Relaxed structures: Fm-3m Fe3Al(110) on Im-3m W(110)

2 cells of Fe3Al(110) on 6 of W(110), with [001] along [1-1-1]; the film is strained by −4.9% and −4.9% in the plane and +5.4% along its normal. The learned potential PET-MAD placed the film on the substrate, for up to three pairs of terminations. DFT then relaxed up to 6 Å on each side of the interface, with the rest of the substrate held and the rest of the film rigid, and the same atoms of each slab alone.

The strained slab of Fm-3m Fe3Al(110) alone (12 Al and 36 Fe atoms), relaxed in r2SCAN+rVV10:
48
Lattice="-5.4713 0 0 0 -7.7376 0 0 0 24" pbc="T T F"
Al -1.816 -4.495 6.199
Al -1.816 -0.627 6.198
Fe -4.552 -4.498 6.689
Fe -4.552 -0.63 6.689
Fe -3.12 -6.43 6.896
Fe -0.511 -6.429 6.896
Fe -3.12 -2.561 6.896
Fe -0.511 -2.561 6.896
Fe -3.139 -4.499 8.711
Fe -0.494 -4.499 8.711
Fe -3.139 -0.63 8.711
Fe -0.494 -0.63 8.711
Al -4.552 -6.434 8.975
Fe -1.817 -6.434 8.974
Al -4.552 -2.565 8.975
Fe -1.817 -2.565 8.974
Fe -4.552 -4.5 10.917
Al -1.816 -4.5 10.912
Fe -4.552 -0.632 10.917
Al -1.816 -0.632 10.912
Fe -3.183 -6.435 11.015
Fe -0.45 -6.435 11.015
Fe -3.183 -2.566 11.015
Fe -0.45 -2.566 11.015
Al -4.552 -6.437 13.072
Fe -1.817 -6.437 13.072
Fe -3.184 -4.502 13.072
Fe -0.449 -4.502 13.072
Al -4.552 -2.568 13.072
Fe -1.817 -2.568 13.072
Fe -3.184 -0.633 13.072
Fe -0.449 -0.633 13.072
Fe -3.184 -6.437 15.217
Fe -0.449 -6.437 15.217
Fe -4.552 -4.502 15.217
Al -1.817 -4.502 15.217
Fe -3.184 -2.568 15.217
Fe -0.449 -2.568 15.217
Fe -4.552 -0.633 15.217
Al -1.817 -0.633 15.217
Al -4.552 -6.437 17.362
Fe -1.817 -6.437 17.362
Fe -3.184 -4.502 17.362
Fe -0.449 -4.502 17.362
Al -4.552 -2.568 17.362
Fe -1.817 -2.568 17.362
Fe -3.184 -0.633 17.362
Fe -0.449 -0.633 17.362
